Relaxed structures from a DFT study of Nb in place of Ti at the 180° domain wall on (100) in tetragonal PbTiO3

They can include metastable forms and reference structures, such as a clean host or a free molecule. Learned potentials proposed many of the starting structures, and made any amorphous part.

The defect with the wall at one place (NbO243Pb81Ti80, charge +1), relaxed in r2SCAN+rVV10:
405
Lattice="12.3987 0 0 0 11.7158 0 0.0004 0.0001 35.1343" pbc="T T T"
Pb 4.105 0.198 0.001
Pb 8.238 0.198 0.001
Pb 12.371 0.198 0.002
O 2.033 1.868 0.004
O 6.166 1.869 0.005
O 10.299 1.868 0.004
Pb 4.104 4.103 0
Pb 8.238 4.103 0
Pb 12.372 4.103 0.001
O 2.035 5.774 0.004
O 6.166 5.774 0.004
O 10.3 5.774 0.004
Pb 4.105 8.008 0.002
Pb 8.237 8.009 0.003
Pb 12.368 8.008 0.004
O 2.034 9.679 0.004
O 6.167 9.679 0.004
O 10.301 9.679 0.004
O 0.073 1.92 1.926
O 4.206 1.92 1.926
O 8.339 1.921 1.926
Ti 1.885 2.01 1.946
Ti 6.018 2.01 1.945
Ti 10.151 2.011 1.945
O 0.074 5.826 1.925
O 4.207 5.826 1.926
O 8.34 5.826 1.926
Ti 1.885 5.916 1.946
Ti 6.018 5.915 1.946
Ti 10.151 5.915 1.946
O 0.074 9.731 1.925
O 4.207 9.731 1.925
O 8.34 9.731 1.925
Ti 1.885 9.821 1.946
Ti 6.018 9.821 1.946
Ti 10.151 9.821 1.946
O 2.146 3.881 1.969
O 6.279 3.881 1.97
O 10.412 3.881 1.97
O 2.146 7.786 1.969
O 6.279 7.786 1.969
O 10.413 7.786 1.968
O 2.146 11.691 1.969
O 6.279 11.692 1.969
O 10.412 11.691 1.969
Pb 3.768 0.038 3.898
Pb 7.901 0.037 3.899
Pb 12.034 0.037 3.899
O 2.184 1.926 3.909
O 6.317 1.926 3.909
O 10.45 1.926 3.909
Pb 3.767 3.941 3.899
Pb 7.901 3.941 3.898
Pb 12.034 3.942 3.899
O 2.184 5.832 3.909
O 6.317 5.832 3.909
O 10.45 5.832 3.908
Pb 3.768 7.846 3.899
Pb 7.901 7.847 3.899
Pb 12.034 7.847 3.9
O 2.184 9.736 3.908
O 6.317 9.737 3.909
O 10.45 9.736 3.908
O 0.092 1.935 5.859
O 4.225 1.935 5.858
O 8.358 1.936 5.859
Ti 1.864 1.962 5.853
Ti 5.997 1.962 5.851
Ti 10.131 1.962 5.852
O 2.187 3.892 5.86
O 6.321 3.893 5.86
O 10.454 3.893 5.86
O 0.093 5.84 5.859
O 4.225 5.841 5.858
O 8.358 5.841 5.86
Ti 1.865 5.867 5.853
Ti 5.997 5.867 5.852
Ti 10.131 5.867 5.852
O 2.188 7.798 5.86
O 6.321 7.798 5.861
O 10.453 7.798 5.859
O 0.093 9.746 5.858
O 4.225 9.746 5.858
O 8.358 9.746 5.86
Ti 1.865 9.773 5.85
Ti 5.997 9.772 5.852
Ti 10.13 9.773 5.852
O 2.187 11.703 5.86
O 6.321 11.703 5.86
O 10.453 11.703 5.859
Pb 3.768 0.039 7.796
Pb 7.902 0.036 7.793
Pb 12.035 0.037 7.796
O 2.187 1.926 7.808
O 6.319 1.926 7.809
O 10.452 1.926 7.808
Pb 3.766 3.941 7.798
Pb 7.903 3.942 7.793
Pb 12.037 3.944 7.797
O 2.188 5.83 7.808
O 6.318 5.832 7.808
O 10.453 5.831 7.807
Pb 3.769 7.847 7.797
Pb 7.902 7.848 7.795
Pb 12.036 7.848 7.795
O 2.187 9.737 7.807
O 6.319 9.738 7.809
O 10.451 9.738 7.807
O 2.149 7.787 9.749
O 10.423 7.788 9.749
O 2.154 11.692 9.749
O 0.077 1.923 9.794
O 4.213 1.923 9.795
O 8.344 1.923 9.795
Ti 1.888 2.011 9.764
Ti 6.022 2.01 9.759
Ti 10.155 2.012 9.758
O 2.156 3.88 9.752
O 6.291 3.882 9.754
O 10.418 3.883 9.752
O 0.079 5.825 9.793
O 4.21 5.824 9.795
O 8.344 5.828 9.792
Ti 1.891 5.92 9.763
Ti 6.02 5.915 9.758
Ti 10.154 5.915 9.759
O 6.284 7.787 9.753
O 0.078 9.733 9.789
O 4.211 9.734 9.795
O 8.343 9.732 9.793
Ti 1.888 9.822 9.755
Ti 6.02 9.822 9.761
Ti 10.153 9.821 9.759
O 6.288 11.694 9.756
O 10.42 11.692 9.751
Pb 4.089 0.198 11.694
Pb 8.211 0.19 11.687
Pb 12.334 0.201 11.684
O 2.047 1.869 11.712
O 6.184 1.87 11.712
O 10.316 1.866 11.709
Pb 4.078 4.102 11.691
Pb 8.206 4.095 11.675
Pb 12.349 4.108 11.693
O 2.044 5.767 11.711
O 6.184 5.774 11.71
O 10.318 5.777 11.708
Pb 4.112 8.008 11.704
Pb 8.21 8.011 11.69
Pb 12.332 8.003 11.677
O 2.04 9.683 11.706
O 6.181 9.675 11.712
O 10.313 9.676 11.708
O 3.998 1.914 13.64
O 8.142 1.916 13.632
O 12.255 1.905 13.649
Ti 2.187 2.01 13.649
Ti 6.331 2.01 13.647
Ti 10.431 2.013 13.645
O 3.997 5.827 13.636
O 8.141 5.823 13.632
O 12.253 5.826 13.648
Ti 2.188 5.911 13.648
Ti 6.333 5.902 13.646
Ti 10.432 5.911 13.645
O 3.987 9.726 13.626
O 8.134 9.727 13.636
O 12.26 9.722 13.636
Ti 2.175 9.817 13.617
Ti 10.447 9.817 13.65
O 1.923 3.878 13.68
O 6.071 3.88 13.678
O 10.195 3.877 13.678
O 1.916 7.781 13.68
O 6.058 7.78 13.676
O 10.197 7.782 13.684
Ti 6.324 9.817 13.659
O 1.918 11.687 13.685
O 6.062 11.69 13.679
O 10.199 11.685 13.682
Pb 0.238 0.101 15.538
Pb 0.247 7.785 15.535
Pb 8.569 0.024 15.618
Pb 4.451 0.057 15.581
O 1.872 1.924 15.618
O 6.019 1.925 15.615
O 10.154 1.919 15.618
Pb 0.284 3.942 15.591
Pb 4.441 3.933 15.613
Pb 8.567 3.937 15.621
O 1.873 5.832 15.618
O 6.019 5.831 15.615
O 10.151 5.83 15.618
Pb 4.461 7.808 15.579
Pb 8.568 7.847 15.62
O 1.868 9.727 15.608
O 6.02 9.732 15.615
O 10.156 9.733 15.622
O 3.961 1.943 17.562
Ti 6.34 1.947 17.566
O 8.109 1.934 17.563
O 12.236 1.937 17.564
Ti 2.192 1.974 17.565
Ti 10.466 1.951 17.567
O 1.875 3.893 17.571
O 6.015 3.89 17.569
O 10.14 3.89 17.57
Ti 2.194 5.832 17.565
O 3.963 5.834 17.564
O 8.109 5.84 17.564
O 12.236 5.839 17.565
Ti 6.34 5.858 17.567
Ti 10.466 5.856 17.566
O 1.864 7.786 17.574
O 6.014 7.793 17.57
O 10.15 7.799 17.571
O 3.986 9.746 17.564
O 8.109 9.745 17.564
O 12.262 9.745 17.566
Nb 2.15 9.76 17.565
Ti 6.339 9.761 17.567
Ti 10.484 9.761 17.567
O 1.868 11.711 17.571
O 6.014 11.702 17.569
O 10.15 11.696 17.57
O 1.866 1.936 19.521
O 6.014 1.936 19.523
O 10.147 1.933 19.521
Pb 0.285 3.901 19.54
Pb 4.439 3.899 19.522
Pb 8.565 3.901 19.518
O 1.867 5.843 19.523
O 6.014 5.842 19.523
O 10.146 5.844 19.522
Pb 8.567 7.812 19.519
O 1.863 9.746 19.531
O 6.014 9.747 19.523
O 10.15 9.746 19.518
Pb 8.567 11.704 19.519
Pb 4.453 0.022 19.553
Pb 0.244 0.058 19.594
Pb 0.248 7.744 19.589
Pb 4.455 7.777 19.553
Ti 2.204 1.945 21.482
O 3.973 1.936 21.47
Ti 6.346 1.947 21.485
O 8.114 1.939 21.476
Ti 10.452 1.946 21.485
O 12.229 1.93 21.464
O 1.876 3.892 21.473
O 6.02 3.892 21.473
O 10.145 3.892 21.474
Ti 2.205 5.844 21.482
O 3.973 5.846 21.472
Ti 6.346 5.842 21.485
O 8.114 5.843 21.477
Ti 10.453 5.844 21.484
O 12.229 5.851 21.465
O 1.869 7.796 21.472
O 6.014 7.795 21.472
O 10.148 7.797 21.471
O 3.962 9.749 21.481
O 8.108 9.749 21.473
O 12.235 9.75 21.476
Ti 2.194 9.752 21.51
Ti 6.34 9.753 21.475
Ti 10.465 9.752 21.481
O 1.869 11.703 21.471
O 6.014 11.704 21.472
O 10.148 11.702 21.469
O 1.879 1.94 23.426
O 6.018 1.94 23.426
O 10.147 1.939 23.429
Pb 0.299 3.895 23.442
Pb 4.435 3.895 23.439
Pb 8.562 3.896 23.447
O 1.878 5.843 23.426
O 6.018 5.843 23.426
O 10.147 5.844 23.429
Pb 0.292 7.792 23.45
Pb 4.436 7.802 23.439
Pb 8.564 7.805 23.439
O 1.879 9.75 23.431
O 6.016 9.75 23.426
O 10.145 9.75 23.428
Pb 4.436 11.704 23.439
Pb 8.564 11.7 23.44
Pb 0.292 11.712 23.451
Ti 2.207 1.942 25.386
O 3.976 1.942 25.377
Ti 6.34 1.942 25.387
O 8.11 1.94 25.38
Ti 10.47 1.942 25.388
O 12.241 1.939 25.378
O 1.881 3.893 25.376
O 6.017 3.893 25.377
O 10.149 3.893 25.38
Ti 2.207 5.847 25.386
O 3.976 5.843 25.377
Ti 6.34 5.848 25.387
O 8.11 5.845 25.381
Ti 10.47 5.847 25.388
O 12.241 5.846 25.378
O 1.883 7.798 25.377
O 6.017 7.798 25.377
O 10.149 7.798 25.378
Ti 2.206 9.752 25.395
O 3.975 9.75 25.38
Ti 6.339 9.752 25.384
O 8.109 9.751 25.379
Ti 10.472 9.752 25.387
O 12.242 9.751 25.38
O 1.883 11.704 25.377
O 6.017 11.704 25.377
O 10.149 11.703 25.378
O 1.885 1.939 27.331
O 6.018 1.939 27.332
O 10.15 1.938 27.333
Pb 0.303 3.899 27.339
Pb 4.436 3.899 27.339
Pb 8.568 3.898 27.342
O 1.885 5.844 27.331
O 6.017 5.844 27.332
O 10.15 5.845 27.333
Pb 0.302 7.802 27.342
Pb 4.437 7.804 27.34
Pb 8.568 7.804 27.341
O 1.885 9.749 27.333
O 6.017 9.75 27.332
O 10.15 9.75 27.333
Pb 0.302 11.712 27.342
Pb 4.437 11.709 27.34
Pb 8.568 11.708 27.341
O 3.979 1.938 29.288
O 8.111 1.938 29.288
O 12.245 1.937 29.288
Ti 2.208 1.951 29.29
Ti 6.341 1.951 29.29
Ti 10.474 1.951 29.29
O 1.885 3.892 29.281
O 6.018 3.893 29.282
O 10.151 3.892 29.282
O 3.979 5.843 29.288
O 8.112 5.843 29.288
O 12.245 5.843 29.288
Ti 2.208 5.856 29.29
Ti 6.341 5.856 29.29
Ti 10.474 5.856 29.291
O 1.885 7.798 29.282
O 6.018 7.798 29.282
O 10.151 7.798 29.282
O 3.979 9.749 29.289
O 8.111 9.749 29.288
O 12.245 9.748 29.288
Ti 2.208 9.761 29.292
Ti 6.341 9.761 29.289
Ti 10.474 9.761 29.29
O 1.885 11.703 29.282
O 6.018 11.703 29.282
O 10.151 11.703 29.283
Pb 0.304 0.031 31.239
Pb 4.437 0.03 31.238
Pb 8.569 0.03 31.239
O 1.888 1.928 31.234
O 6.02 1.928 31.235
O 10.153 1.927 31.235
Pb 0.304 3.936 31.238
Pb 4.436 3.936 31.238
Pb 8.57 3.936 31.239
O 1.887 5.832 31.234
O 6.02 5.832 31.234
O 10.153 5.832 31.235
Pb 0.303 7.841 31.24
Pb 4.437 7.841 31.239
Pb 8.57 7.841 31.239
O 1.887 9.738 31.234
O 6.02 9.739 31.235
O 10.153 9.738 31.235
O 3.997 1.921 33.219
O 8.129 1.921 33.219
O 12.263 1.921 33.219
Ti 2.186 2.009 33.195
Ti 6.319 2.01 33.195
Ti 10.452 2.009 33.196
O 1.924 3.881 33.175
O 6.057 3.881 33.175
O 10.19 3.881 33.175
O 3.997 5.826 33.218
O 8.13 5.826 33.219
O 12.263 5.826 33.218
Ti 2.186 5.915 33.196
Ti 6.319 5.915 33.196
Ti 10.452 5.915 33.196
O 1.925 7.786 33.173
O 6.057 7.786 33.174
O 10.19 7.786 33.174
O 3.997 9.732 33.218
O 8.13 9.732 33.219
O 12.263 9.732 33.218
Ti 2.186 9.82 33.197
Ti 6.319 9.82 33.196
Ti 10.452 9.82 33.196
O 1.924 11.692 33.175
O 6.057 11.692 33.175
O 10.19 11.692 33.175

The defect with the wall at one place (NbO243Pb81Ti80, charge +1), relaxed in r2SCAN+rVV10:
405
Lattice="12.3987 0 0 0 11.7158 0 0.0004 0.0001 35.1343" pbc="T T T"
Pb 4.102 0.196 0
Pb 8.234 0.196 0
Pb 12.368 0.196 -0.001
O 2.029 1.869 0.004
O 6.162 1.869 0.004
O 10.295 1.869 0.004
Pb 4.101 4.102 0
Pb 8.234 4.102 0
Pb 12.37 4.102 -0.001
O 2.029 5.774 0.004
O 6.163 5.774 0.004
O 10.295 5.774 0.004
Pb 4.102 8.007 0
Pb 8.235 8.007 0
Pb 12.368 8.007 0
O 2.029 9.679 0.004
O 6.162 9.679 0.004
O 10.295 9.679 0.004
O 0.069 1.92 1.926
O 4.202 1.921 1.925
O 8.335 1.92 1.926
Ti 1.88 2.009 1.945
Ti 6.013 2.009 1.944
Ti 10.146 2.01 1.944
O 0.069 5.826 1.925
O 4.202 5.826 1.925
O 8.335 5.826 1.926
Ti 1.88 5.915 1.945
Ti 6.013 5.915 1.944
Ti 10.146 5.914 1.944
O 0.069 9.731 1.925
O 4.202 9.731 1.925
O 8.335 9.731 1.925
Ti 1.88 9.82 1.944
Ti 6.013 9.82 1.944
Ti 10.146 9.82 1.944
O 2.14 3.881 1.969
O 6.274 3.881 1.969
O 10.406 3.881 1.97
O 2.14 7.786 1.969
O 6.274 7.786 1.969
O 10.407 7.786 1.97
O 2.14 11.691 1.969
O 6.274 11.691 1.969
O 10.407 11.691 1.97
Pb 3.762 0.033 3.899
Pb 7.896 0.032 3.898
Pb 12.03 0.033 3.898
O 2.178 1.927 3.909
O 6.312 1.927 3.909
O 10.445 1.927 3.909
Pb 3.762 3.937 3.899
Pb 7.896 3.937 3.897
Pb 12.03 3.938 3.898
O 2.178 5.832 3.908
O 6.312 5.832 3.909
O 10.445 5.832 3.909
Pb 3.762 7.842 3.898
Pb 7.896 7.843 3.898
Pb 12.03 7.842 3.898
O 2.178 9.738 3.908
O 6.312 9.738 3.909
O 10.445 9.738 3.909
Ti 5.991 1.953 5.849
Ti 10.126 1.954 5.849
Ti 5.991 5.859 5.848
Ti 10.126 5.858 5.849
Ti 1.858 9.764 5.848
Ti 5.99 9.764 5.849
Ti 10.126 9.764 5.849
O 0.087 1.938 5.856
O 4.22 1.937 5.855
O 8.355 1.938 5.856
Ti 1.858 1.954 5.852
O 2.181 3.893 5.861
O 6.315 3.893 5.862
O 10.449 3.893 5.863
O 0.087 5.843 5.856
O 4.22 5.844 5.854
O 8.355 5.843 5.855
Ti 1.858 5.858 5.851
O 2.181 7.798 5.861
O 6.315 7.798 5.862
O 10.448 7.798 5.863
O 0.087 9.749 5.855
O 4.22 9.749 5.854
O 8.355 9.749 5.855
O 2.181 11.704 5.861
O 6.315 11.704 5.862
O 10.448 11.704 5.863
Pb 3.762 0.004 7.798
Pb 7.897 0.001 7.793
Pb 12.031 0.002 7.795
O 2.181 1.938 7.812
O 6.316 1.938 7.81
O 10.45 1.94 7.813
Pb 3.76 3.907 7.8
Pb 7.897 3.907 7.791
Pb 12.032 3.907 7.798
O 2.181 5.843 7.811
O 6.316 5.843 7.81
O 10.45 5.842 7.813
Pb 3.763 7.81 7.796
Pb 7.897 7.813 7.794
Pb 12.03 7.811 7.795
O 2.181 9.749 7.809
O 6.317 9.749 7.81
O 10.45 9.75 7.811
Ti 5.994 5.858 9.75
Ti 1.861 9.765 9.748
O 0.089 1.94 9.776
O 4.224 1.938 9.766
O 8.358 1.94 9.769
Ti 1.861 1.954 9.761
Ti 5.994 1.954 9.751
Ti 10.129 1.954 9.754
O 2.184 3.894 9.765
O 6.319 3.894 9.763
O 10.451 3.894 9.771
O 0.09 5.843 9.774
O 4.224 5.846 9.764
O 8.357 5.842 9.768
Ti 1.863 5.859 9.76
Ti 10.127 5.858 9.753
O 2.184 7.799 9.761
O 6.319 7.798 9.763
O 10.45 7.798 9.765
O 0.089 9.749 9.768
O 4.223 9.748 9.764
O 8.358 9.748 9.766
Ti 5.993 9.765 9.752
Ti 10.128 9.764 9.752
O 2.182 11.703 9.764
O 6.319 11.704 9.764
O 10.45 11.705 9.767
Pb 3.77 0.04 11.701
Pb 7.899 0.03 11.688
Pb 12.035 0.036 11.692
O 2.187 1.93 11.713
O 6.321 1.93 11.711
O 10.447 1.93 11.718
Pb 3.762 3.932 11.705
Pb 7.903 3.932 11.681
Pb 12.038 3.936 11.7
O 2.188 5.837 11.715
O 6.318 5.835 11.711
O 10.447 5.838 11.717
Pb 3.774 7.835 11.689
Pb 7.897 7.844 11.688
Pb 12.032 7.832 11.687
O 2.184 9.734 11.707
O 6.322 9.736 11.712
O 10.443 9.737 11.715
Ti 1.888 9.814 13.636
O 2.155 11.69 13.646
O 0.078 1.924 13.702
O 4.217 1.918 13.694
O 8.331 1.924 13.697
Ti 1.891 2.006 13.679
Ti 6.037 2.015 13.661
Ti 10.136 2.012 13.661
O 2.154 3.881 13.654
O 6.277 3.884 13.657
O 10.407 3.889 13.659
O 0.087 5.839 13.707
O 4.216 5.835 13.705
O 8.33 5.835 13.699
Ti 1.9 5.915 13.675
Ti 6.037 5.902 13.657
Ti 10.132 5.894 13.661
O 2.166 7.79 13.662
O 6.268 7.783 13.669
O 10.435 7.788 13.671
O 0.081 9.73 13.691
O 4.215 9.73 13.695
O 8.338 9.73 13.698
Ti 6.026 9.826 13.663
Ti 10.14 9.818 13.654
O 6.277 11.693 13.658
O 10.422 11.694 13.664
Pb 4.193 7.925 15.525
Pb 12.224 7.935 15.51
Pb 4.136 0.223 15.566
Pb 8.233 0.189 15.634
Pb 12.276 0.198 15.551
O 2.054 1.877 15.619
O 6.159 1.867 15.617
O 10.309 1.867 15.61
Pb 4.125 4.084 15.604
Pb 12.355 4.093 15.609
O 2.052 5.773 15.624
O 6.152 5.787 15.622
O 10.321 5.79 15.611
Pb 8.223 8.006 15.626
O 2.041 9.703 15.608
O 6.172 9.673 15.619
O 10.326 9.681 15.614
Pb 8.252 4.088 15.657
O 3.993 1.923 17.549
O 8.129 1.921 17.525
O 12.259 1.937 17.543
O 8.133 5.826 17.527
O 12.26 5.811 17.549
O 8.137 9.731 17.534
O 12.286 9.742 17.549
Nb 2.147 9.787 17.546
Ti 2.185 2.014 17.555
Ti 6.317 2.003 17.564
Ti 10.456 2.006 17.57
O 1.926 3.887 17.591
O 6.064 3.879 17.578
O 10.173 3.882 17.562
O 3.996 5.821 17.551
Ti 2.191 5.879 17.554
Ti 6.321 5.911 17.562
Ti 10.455 5.908 17.573
O 1.916 7.779 17.608
O 6.063 7.783 17.582
O 10.205 7.789 17.575
O 4.013 9.73 17.56
Ti 6.324 9.817 17.565
Ti 10.47 9.814 17.569
O 1.917 11.707 17.604
O 6.066 11.689 17.583
O 10.196 11.689 17.57
Pb 4.452 0.045 19.547
Pb 8.571 0.023 19.527
O 1.878 1.933 19.529
O 6.026 1.927 19.524
O 10.153 1.928 19.519
Pb 0.301 3.932 19.536
Pb 4.442 3.93 19.527
Pb 8.568 3.934 19.53
O 1.88 5.832 19.532
O 6.026 5.832 19.526
O 10.151 5.832 19.521
Pb 4.459 7.809 19.548
Pb 8.571 7.845 19.525
O 1.872 9.735 19.542
O 6.028 9.735 19.526
O 10.156 9.74 19.518
Pb 0.262 0.078 19.585
Pb 0.271 7.779 19.58
O 3.982 1.935 21.467
O 8.119 1.937 21.469
O 12.235 1.93 21.466
Ti 2.212 1.953 21.478
Ti 6.349 1.953 21.482
Ti 10.459 1.955 21.487
O 1.885 3.892 21.482
O 6.025 3.891 21.475
O 10.147 3.892 21.473
O 3.983 5.843 21.469
O 8.119 5.841 21.471
O 12.236 5.849 21.467
Ti 2.212 5.852 21.479
Ti 6.349 5.851 21.482
Ti 10.461 5.854 21.487
O 1.878 7.795 21.48
O 6.021 7.795 21.476
O 10.15 7.797 21.468
O 3.973 9.747 21.477
O 8.115 9.747 21.467
O 12.24 9.748 21.476
Ti 2.203 9.76 21.501
Ti 6.344 9.761 21.474
Ti 10.471 9.761 21.483
O 1.878 11.704 21.477
O 6.021 11.703 21.474
O 10.15 11.703 21.468
Pb 0.301 0.001 23.448
O 1.884 1.939 23.429
O 6.023 1.938 23.426
O 10.149 1.938 23.428
Pb 0.307 3.9 23.441
Pb 4.44 3.9 23.439
Pb 8.565 3.901 23.449
O 1.884 5.843 23.43
O 6.023 5.842 23.427
O 10.15 5.844 23.428
Pb 0.301 7.799 23.447
Pb 4.441 7.806 23.436
Pb 8.567 7.81 23.44
O 1.884 9.75 23.433
O 6.021 9.749 23.427
O 10.148 9.749 23.427
Pb 4.441 11.709 23.437
Pb 8.568 11.707 23.441
Ti 2.211 1.944 25.384
O 3.981 1.941 25.378
Ti 6.342 1.943 25.386
O 8.112 1.94 25.38
Ti 10.473 1.944 25.389
O 12.243 1.94 25.38
O 1.885 3.893 25.379
O 6.02 3.893 25.378
O 10.15 3.893 25.378
Ti 2.211 5.849 25.384
O 3.981 5.844 25.378
Ti 6.342 5.849 25.386
O 8.112 5.845 25.38
Ti 10.473 5.85 25.389
O 12.243 5.846 25.38
O 1.886 7.799 25.38
O 6.02 7.798 25.378
O 10.15 7.799 25.378
Ti 2.21 9.754 25.391
O 3.98 9.751 25.38
Ti 6.341 9.754 25.384
O 8.111 9.751 25.379
Ti 10.474 9.755 25.387
O 12.243 9.751 25.381
O 1.886 11.704 25.38
O 6.019 11.704 25.378
O 10.15 11.704 25.378
O 1.886 1.94 27.332
O 6.019 1.939 27.332
O 10.151 1.939 27.333
Pb 0.305 3.901 27.338
Pb 4.437 3.901 27.338
Pb 8.568 3.901 27.341
O 1.886 5.844 27.333
O 6.019 5.844 27.332
O 10.151 5.845 27.333
Pb 0.304 7.804 27.339
Pb 4.438 7.806 27.338
Pb 8.569 7.807 27.339
O 1.887 9.75 27.334
O 6.018 9.749 27.332
O 10.15 9.75 27.333
Pb 0.304 11.713 27.34
Pb 4.438 11.711 27.338
Pb 8.569 11.71 27.34
O 3.979 1.938 29.289
O 8.111 1.938 29.289
O 12.244 1.938 29.289
Ti 2.208 1.952 29.288
Ti 6.34 1.952 29.289
Ti 10.473 1.952 29.29
O 1.885 3.893 29.283
O 6.018 3.893 29.283
O 10.15 3.893 29.283
O 3.979 5.843 29.289
O 8.111 5.843 29.289
O 12.244 5.844 29.289
Ti 2.208 5.857 29.289
Ti 6.34 5.857 29.289
Ti 10.473 5.857 29.29
O 1.885 7.798 29.283
O 6.018 7.798 29.283
O 10.15 7.798 29.283
O 3.979 9.749 29.289
O 8.111 9.749 29.288
O 12.244 9.749 29.289
Ti 2.208 9.762 29.291
Ti 6.34 9.762 29.289
Ti 10.474 9.762 29.29
O 1.885 11.703 29.283
O 6.018 11.703 29.283
O 10.15 11.703 29.283
Pb 0.302 0.031 31.237
Pb 4.435 0.031 31.237
Pb 8.568 0.03 31.237
O 1.886 1.928 31.235
O 6.019 1.928 31.235
O 10.152 1.928 31.235
Pb 0.303 3.936 31.236
Pb 4.435 3.936 31.237
Pb 8.568 3.936 31.237
O 1.886 5.833 31.235
O 6.018 5.833 31.235
O 10.151 5.833 31.235
Pb 0.302 7.841 31.237
Pb 4.435 7.841 31.237
Pb 8.568 7.842 31.237
O 1.886 9.738 31.235
O 6.018 9.738 31.235
O 10.151 9.738 31.235
O 3.994 1.922 33.219
O 8.127 1.921 33.219
O 12.259 1.922 33.219
Ti 2.183 2.009 33.194
Ti 6.316 2.009 33.195
Ti 10.449 2.009 33.195
O 1.921 3.882 33.175
O 6.054 3.881 33.175
O 10.186 3.881 33.175
O 3.994 5.827 33.219
O 8.127 5.827 33.219
O 12.259 5.827 33.219
Ti 2.183 5.915 33.194
Ti 6.316 5.914 33.195
Ti 10.449 5.915 33.195
O 1.921 7.787 33.175
O 6.054 7.787 33.175
O 10.187 7.787 33.175
O 3.994 9.732 33.219
O 8.127 9.732 33.219
O 12.26 9.732 33.219
Ti 2.183 9.82 33.195
Ti 6.316 9.82 33.195
Ti 10.449 9.82 33.195
O 1.921 11.692 33.175
O 6.054 11.692 33.175
O 10.187 11.692 33.175
